Relaxed structures from a DFT study of Si2 adsorbed on Ru/Si-terminated CsCl-type RuSi(110)

They can include metastable forms and reference structures, such as a clean host or a free molecule. Learned potentials proposed many of the starting structures, and made any amorphous part.

A slab (Ru32Si34), relaxed in rev-vdW-DF2 with the first 32 atoms held:
66
Lattice="10.1525 0 0 -3.3842 9.5719 0 0 0 20" pbc="T T F"
Ru 0.846 1.196 6
Si 3.384 1.196 6
Ru 5.922 1.196 6
Si 8.46 1.196 6
Si 0 3.59 6
Ru 2.538 3.59 6
Si 5.076 3.59 6
Ru 7.614 3.59 6
Ru -0.846 5.982 6
Si 1.692 5.982 6
Ru 4.23 5.982 6
Si 6.768 5.982 6
Si -1.692 8.375 6
Ru 0.846 8.375 6
Si 3.384 8.375 6
Ru 5.922 8.375 6
Si 0 0 8.072
Ru 2.538 0 8.072
Si 5.076 0 8.072
Ru 7.614 0 8.072
Ru -0.846 2.393 8.072
Si 1.692 2.393 8.072
Ru 4.23 2.393 8.072
Si 6.768 2.393 8.072
Si -1.692 4.786 8.072
Ru 0.846 4.786 8.072
Si 3.384 4.786 8.072
Ru 5.922 4.786 8.072
Ru -2.538 7.179 8.072
Si 0 7.179 8.072
Ru 2.538 7.179 8.072
Si 5.076 7.179 8.072
Ru 0.854 1.193 10.105
Ru 5.917 1.19 10.084
Ru 2.532 3.596 10.105
Ru 7.617 3.594 10.083
Ru -0.85 5.977 10.131
Ru 4.224 5.989 10.105
Ru 0.848 8.379 10.13
Ru 5.93 8.372 10.104
Si 3.395 1.224 10.163
Si 8.451 1.203 10.183
Si -0.011 3.562 10.163
Si 5.085 3.583 10.183
Si 1.729 5.956 10.204
Si 6.746 5.963 10.162
Si -1.729 8.402 10.203
Si 3.406 8.395 10.163
Si -0.001 7.177 12.002
Ru 7.593 0.005 12.125
Ru 4.242 2.374 12.125
Ru 9.293 2.412 12.125
Ru 5.944 4.78 12.125
Ru 2.5 0.042 12.199
Si 10.094 0.042 12.239
Ru 0.885 4.742 12.199
Si 3.442 4.745 12.24
Ru 2.59 7.157 12.2
Ru 7.56 7.201 12.198
Si 1.692 2.392 12.337
Si 6.768 2.393 12.268
Si -1.668 4.821 12.305
Si 5.075 7.179 12.336
Si 1.667 9.537 12.305
Si 1.039 6.442 13.984
Si -1.041 7.913 13.983

A slab (Ru32Si34), relaxed in rev-vdW-DF2 with the first 32 atoms held:
66
Lattice="10.1525 0 0 -3.3842 9.5719 0 0 0 20" pbc="T T F"
Ru 0.846 1.196 6
Si 3.384 1.196 6
Ru 5.922 1.196 6
Si 8.46 1.196 6
Si 0 3.59 6
Ru 2.538 3.59 6
Si 5.076 3.59 6
Ru 7.614 3.59 6
Ru -0.846 5.982 6
Si 1.692 5.982 6
Ru 4.23 5.982 6
Si 6.768 5.982 6
Si -1.692 8.375 6
Ru 0.846 8.375 6
Si 3.384 8.375 6
Ru 5.922 8.375 6
Si 0 0 8.072
Ru 2.538 0 8.072
Si 5.076 0 8.072
Ru 7.614 0 8.072
Ru -0.846 2.393 8.072
Si 1.692 2.393 8.072
Ru 4.23 2.393 8.072
Si 6.768 2.393 8.072
Si -1.692 4.786 8.072
Ru 0.846 4.786 8.072
Si 3.384 4.786 8.072
Ru 5.922 4.786 8.072
Ru -2.538 7.179 8.072
Si 0 7.179 8.072
Ru 2.538 7.179 8.072
Si 5.076 7.179 8.072
Ru 0.862 1.19 10.103
Ru 5.92 1.198 10.079
Ru 2.528 3.596 10.11
Ru 7.605 3.594 10.087
Ru -0.823 5.957 10.121
Ru 4.208 6.005 10.115
Ru 0.861 8.357 10.144
Si 3.413 8.4 10.149
Ru 5.92 8.386 10.079
Si 3.387 1.208 10.183
Si 8.462 1.206 10.175
Si -0.014 3.565 10.152
Si 5.084 3.595 10.177
Si 1.704 5.975 10.219
Si 6.758 5.98 10.175
Si -1.711 8.387 10.187
Ru 7.622 0.013 12.114
Ru -0.842 2.402 12.11
Ru 4.261 2.399 12.118
Ru 5.928 4.796 12.128
Ru 7.555 7.173 12.111
Si 5.14 0.053 12.211
Ru 0.878 4.756 12.199
Si 3.441 4.778 12.233
Si -0.144 7.13 12.176
Ru 2.546 7.18 12.218
Ru -0.825 9.568 12.163
Si 0.016 0.004 12.26
Si 1.696 2.364 12.27
Si 6.797 2.437 12.302
Si 8.445 4.77 12.298
Si 5.041 7.18 12.322
Si 1.248 6.193 14.085
Si 0.608 8.506 14.096
